Relaxed structures: Fr2WOCl5

In Fr2WOCl5, one O atom in 4 was replaced by N, F or S. All runs used one cell of 36 atoms, in which the atoms and the lattice relaxed.

Fr2WOCl5 (I4mm), relaxed in PBEsol:
{"group": "I4mm", "cell": {"a": 7.143, "c": 10.585}, "sites": [["Cl", "2a", 0, 0, 0.4703], ["Cl", "8c", 0.2344, 0.2344, 0.2502], ["Fr", "4b", 0, 0.5, 0.4999], ["O", "2a", 0, 0, 0.0677], ["W", "2a", 0, 0, 0.2295]]}

Fr2WOCl5 (I4mm), relaxed in r2SCAN+rVV10:
{"group": "I4mm", "cell": {"a": 7.09, "c": 10.592}, "sites": [["Cl", "2a", 0, 0, 0.4719], ["Cl", "8c", 0.2373, 0.2373, 0.2498], ["Fr", "4b", 0, 0.5, 0.4998], ["O", "2a", 0, 0, 0.0681], ["W", "2a", 0, 0, 0.2291]]}

N substituting for O in Fr2WOCl5 (I4mm), 1 in 4, relaxed in r2SCAN:
{"group": "I4mm", "cell": {"a": 10.174, "c": 21.872}, "sites": [["Cl", "2a", 0, 0, 0.2674], ["Cl", "2a", 0, 0, 0.7606], ["Cl", "4b", 0, 0.5, 0.017], ["Cl", "8d", 0, 0.2329, 0.8752], ["Cl", "8d", 0, 0.2339, 0.3754], ["Cl", "8d", 0, 0.2664, 0.1255], ["Cl", "8d", 0, 0.2668, 0.6246], ["Fr", "8c", 0.2466, 0.2466, 0.0003], ["Fr", "8c", 0.2473, 0.2473, 0.7499], ["N", "2a", 0, 0, 0.9656], ["O", "2a", 0, 0, 0.463], ["O", "4b", 0, 0.5, 0.213], ["W", "2a", 0, 0, 0.3852], ["W", "2a", 0, 0, 0.8887], ["W", "4b", 0, 0.5, 0.1351]]}

N substituting for O in Fr2WOCl5 (I4mm), 1 in 4, relaxed in r2SCAN+rVV10:
{"group": "I4mm", "cell": {"a": 9.962, "c": 21.454}, "sites": [["Cl", "2a", 0, 0, 0.2655], ["Cl", "2a", 0, 0, 0.7589], ["Cl", "4b", 0, 0.5, 0.0152], ["Cl", "8d", 0, 0.2375, 0.8748], ["Cl", "8d", 0, 0.2384, 0.3754], ["Cl", "8d", 0, 0.2614, 0.1256], ["Cl", "8d", 0, 0.2624, 0.6245], ["Fr", "8c", 0.2467, 0.2467, 0.0002], ["Fr", "8c", 0.2478, 0.2478, 0.7501], ["N", "2a", 0, 0, 0.9673], ["O", "2a", 0, 0, 0.4649], ["O", "4b", 0, 0.5, 0.2149], ["W", "2a", 0, 0, 0.3854], ["W", "2a", 0, 0, 0.8889], ["W", "4b", 0, 0.5, 0.1354]]}

F substituting for O in Fr2WOCl5 (I4mm), 1 in 4, relaxed in r2SCAN:
{"group": "I4mm", "cell": {"a": 10.366, "c": 21.18}, "sites": [["Cl", "2a", 0, 0, 0.2645], ["Cl", "2a", 0, 0, 0.7621], ["Cl", "4b", 0, 0.5, 0.0148], ["Cl", "8d", 0, 0.2302, 0.8743], ["Cl", "8d", 0, 0.2304, 0.3761], ["Cl", "8d", 0, 0.2688, 0.6268], ["Cl", "8d", 0, 0.2693, 0.1255], ["F", "2a", 0, 0, 0.9611], ["Fr", "8c", 0.2446, 0.2446, 0.2502], ["Fr", "8c", 0.2484, 0.2484, 0.5008], ["O", "2a", 0, 0, 0.4671], ["O", "4b", 0, 0.5, 0.2165], ["W", "2a", 0, 0, 0.3867], ["W", "2a", 0, 0, 0.8725], ["W", "4b", 0, 0.5, 0.1361]]}

F substituting for O in Fr2WOCl5 (I4mm), 1 in 4, relaxed in r2SCAN+rVV10:
{"group": "I4mm", "cell": {"a": 10.116, "c": 20.896}, "sites": [["Cl", "2a", 0, 0, 0.2632], ["Cl", "2a", 0, 0, 0.761], ["Cl", "4b", 0, 0.5, 0.0135], ["Cl", "8d", 0, 0.2355, 0.8745], ["Cl", "8d", 0, 0.2356, 0.3759], ["Cl", "8d", 0, 0.2636, 0.6265], ["Cl", "8d", 0, 0.264, 0.1254], ["F", "2a", 0, 0, 0.963], ["Fr", "8c", 0.2456, 0.2456, 0.2502], ["Fr", "8c", 0.249, 0.249, 0.5008], ["O", "2a", 0, 0, 0.4685], ["O", "4b", 0, 0.5, 0.218], ["W", "2a", 0, 0, 0.3869], ["W", "2a", 0, 0, 0.873], ["W", "4b", 0, 0.5, 0.1364]]}

S substituting for O in Fr2WOCl5 (I4mm), 1 in 4, relaxed in r2SCAN:
{"group": "I4mm", "cell": {"a": 10.307, "c": 21.434}, "sites": [["Cl", "2a", 0, 0, 0.2629], ["Cl", "2a", 0, 0, 0.7684], ["Cl", "4b", 0, 0.5, 0.0145], ["Cl", "8d", 0, 0.23, 0.8756], ["Cl", "8d", 0, 0.2318, 0.3727], ["Cl", "8d", 0, 0.2682, 0.6251], ["Cl", "8d", 0, 0.269, 0.1241], ["Fr", "8c", 0.2432, 0.2432, 0.4994], ["Fr", "8c", 0.2494, 0.2494, 0.7494], ["O", "2a", 0, 0, 0.462], ["O", "4b", 0, 0.5, 0.214], ["S", "2a", 0, 0, 0.9886], ["W", "2a", 0, 0, 0.3824], ["W", "2a", 0, 0, 0.8885], ["W", "4b", 0, 0.5, 0.1345]]}

S substituting for O in Fr2WOCl5 (I4mm), 1 in 4, relaxed in PBEsol:
{"group": "I4mm", "cell": {"a": 10.136, "c": 21.13}, "sites": [["Cl", "2a", 0, 0, 0.2629], ["Cl", "2a", 0, 0, 0.7677], ["Cl", "4b", 0, 0.5, 0.014], ["Cl", "8d", 0, 0.2326, 0.8752], ["Cl", "8d", 0, 0.2336, 0.3729], ["Cl", "8d", 0, 0.2662, 0.6246], ["Cl", "8d", 0, 0.2666, 0.1237], ["Fr", "8c", 0.2443, 0.2443, 0.4993], ["Fr", "8c", 0.2495, 0.2495, 0.7493], ["O", "2a", 0, 0, 0.4641], ["O", "4b", 0, 0.5, 0.2155], ["S", "2a", 0, 0, 0.9899], ["W", "2a", 0, 0, 0.3829], ["W", "2a", 0, 0, 0.8881], ["W", "4b", 0, 0.5, 0.1345]]}

S substituting for O in Fr2WOCl5 (I4mm), 1 in 4, relaxed in r2SCAN+rVV10:
{"group": "I4mm", "cell": {"a": 10.084, "c": 21.08}, "sites": [["Cl", "2a", 0, 0, 0.261], ["Cl", "2a", 0, 0, 0.7669], ["Cl", "4b", 0, 0.5, 0.0129], ["Cl", "8d", 0, 0.2348, 0.8758], ["Cl", "8d", 0, 0.2365, 0.3724], ["Cl", "8d", 0, 0.2634, 0.6252], ["Cl", "8d", 0, 0.2643, 0.1238], ["Fr", "8c", 0.2424, 0.2424, 0.4994], ["Fr", "8c", 0.2494, 0.2494, 0.7494], ["O", "2a", 0, 0, 0.4633], ["O", "4b", 0, 0.5, 0.2157], ["S", "2a", 0, 0, 0.9907], ["W", "2a", 0, 0, 0.3823], ["W", "2a", 0, 0, 0.8889], ["W", "4b", 0, 0.5, 0.1348]]}
